Relaxed surfaces of ZnMg2As3Cs3 (Pmmn)

Miller indices refer to the conventional cell with roughly a = 13.5 Å, b = 4.5 Å, c = 8.3 Å. A slab's termination, or an adsorbate's site, needn't be the most stable one. Unless it was free, the lattice is the bulk crystal's, which may come from another functional.

A (001) slab (12 As, 12 Cs, 8 Mg and 4 Zn atoms), relaxed in r2SCAN+rVV10:
36
Lattice="4.4618 0 0 0 13.3704 0 0 0 30.757" pbc="T T F"
Cs 2.231 0 7.864
Cs 2.231 4.466 7.899
Cs 2.231 8.904 7.899
As 0 2.181 9.567
As 0 6.685 9.569
As 0 11.19 9.567
Zn 0 0 10.996
Mg 2.231 2.199 11.018
Mg 0 4.479 11.031
Mg 0 8.891 11.031
Mg 2.231 11.172 11.018
Zn 2.231 6.685 11.053
As 2.231 0 12.491
As 2.231 4.499 12.488
As 2.231 8.871 12.488
Cs 0 2.213 14.126
Cs 0 6.685 14.136
Cs 0 11.157 14.126
Cs 2.231 0 16.621
Cs 2.231 4.472 16.631
Cs 2.231 8.898 16.631
As 0 2.186 18.269
As 0 6.685 18.266
As 0 11.185 18.269
Zn 0 0 19.704
Mg 2.231 2.206 19.726
Mg 0 4.487 19.739
Mg 0 8.884 19.739
Mg 2.231 11.164 19.726
Zn 2.231 6.685 19.761
As 2.231 0 21.188
As 2.231 4.504 21.19
As 2.231 8.866 21.19
Cs 0 2.219 22.858
Cs 0 6.685 22.893
Cs 0 11.151 22.858

A (100) slab (6 As, 6 Cs, 4 Mg and 2 Zn atoms), relaxed in r2SCAN+rVV10 with the first 6 atoms held:
18
Lattice="4.4618 0 0 0 8.3508 0 0 0 27.5613" pbc="T T F"
Cs 0 3.004 12.661
As 0 6.908 12.686
Mg 2.231 8.344 12.663
As 2.231 1.432 14.875
Cs 2.231 5.338 14.875
Zn 0 8.328 14.875
Cs 0 2.595 7.539
As 0 6.955 8.043
Zn 2.231 8 8.466
As 2.231 1.466 10.275
Cs 2.231 5.161 10.301
Mg 0 8.329 10.357
Cs 0 3.146 17.059
Mg 2.231 0.029 17.162
As 0 6.911 17.221
Mg 0 0.403 19.242
As 2.231 1.57 19.396
Cs 2.231 5.335 19.795

A (100) slab (6 As, 6 Cs, 4 Mg and 2 Zn atoms), relaxed in r2SCAN+rVV10:
18
Lattice="4.4618 0 0 0 8.3508 0 0 0 27.4935" pbc="T T F"
Cs 2.231 5.442 7.748
As 2.231 1.553 8.169
Mg 0 0.401 8.34
As 0 6.937 10.238
Zn 2.231 0.119 10.324
Cs 0 3.171 10.427
Mg 0 0.01 12.555
As 2.231 1.433 12.606
Cs 2.231 5.381 12.58
Cs 0 2.97 14.914
As 0 6.918 14.887
Mg 2.231 8.341 14.939
Cs 2.231 5.18 17.066
Zn 0 8.232 17.169
As 2.231 1.414 17.255
Mg 2.231 7.95 19.153
As 0 6.797 19.325
Cs 0 2.909 19.745

A (001) slab (18 As, 18 Cs, 12 Mg and 6 Zn atoms), relaxed in r2SCAN+rVV10 with the first 18 atoms held:
54
Lattice="4.4618 0 0 0 13.3704 0 0 0 39.1078" pbc="T T F"
Cs 2.231 0 16.541
Cs 2.231 4.471 16.55
Cs 2.231 8.899 16.55
As 0 2.189 18.111
As 0 6.685 18.122
As 0 11.181 18.111
Zn 0 0 19.531
Mg 2.231 2.212 19.547
Mg 2.231 11.158 19.547
Mg 0 4.473 19.561
Zn 2.231 6.685 19.577
Mg 0 8.897 19.561
As 2.231 0 20.986
As 2.231 4.496 20.997
As 2.231 8.874 20.997
Cs 0 2.214 22.558
Cs 0 6.685 22.567
Cs 0 11.156 22.558
Cs 2.231 0 7.777
Cs 2.231 4.464 7.812
Cs 2.231 8.906 7.812
As 0 2.179 9.483
As 0 6.685 9.485
As 0 11.191 9.483
Zn 0 0 10.916
Mg 2.231 2.197 10.935
Mg 0 4.478 10.947
Mg 0 8.892 10.947
Mg 2.231 11.173 10.935
Zn 2.231 6.685 10.965
As 2.231 0 12.411
As 2.231 4.498 12.405
As 2.231 8.872 12.405
Cs 0 2.217 14.042
Cs 0 6.685 14.046
Cs 0 11.154 14.042
Cs 2.231 0 25.062
Cs 2.231 4.468 25.066
Cs 2.231 8.902 25.066
As 0 2.187 26.702
As 0 6.685 26.697
As 0 11.184 26.702
Zn 0 0 28.143
Mg 2.231 2.207 28.161
Mg 0 4.488 28.173
Zn 2.231 6.685 28.192
Mg 0 8.882 28.173
Mg 2.231 11.163 28.161
As 2.231 0 29.622
As 2.231 4.506 29.625
As 2.231 8.865 29.625
Cs 0 2.221 31.296
Cs 0 6.685 31.331
Cs 0 11.149 31.296
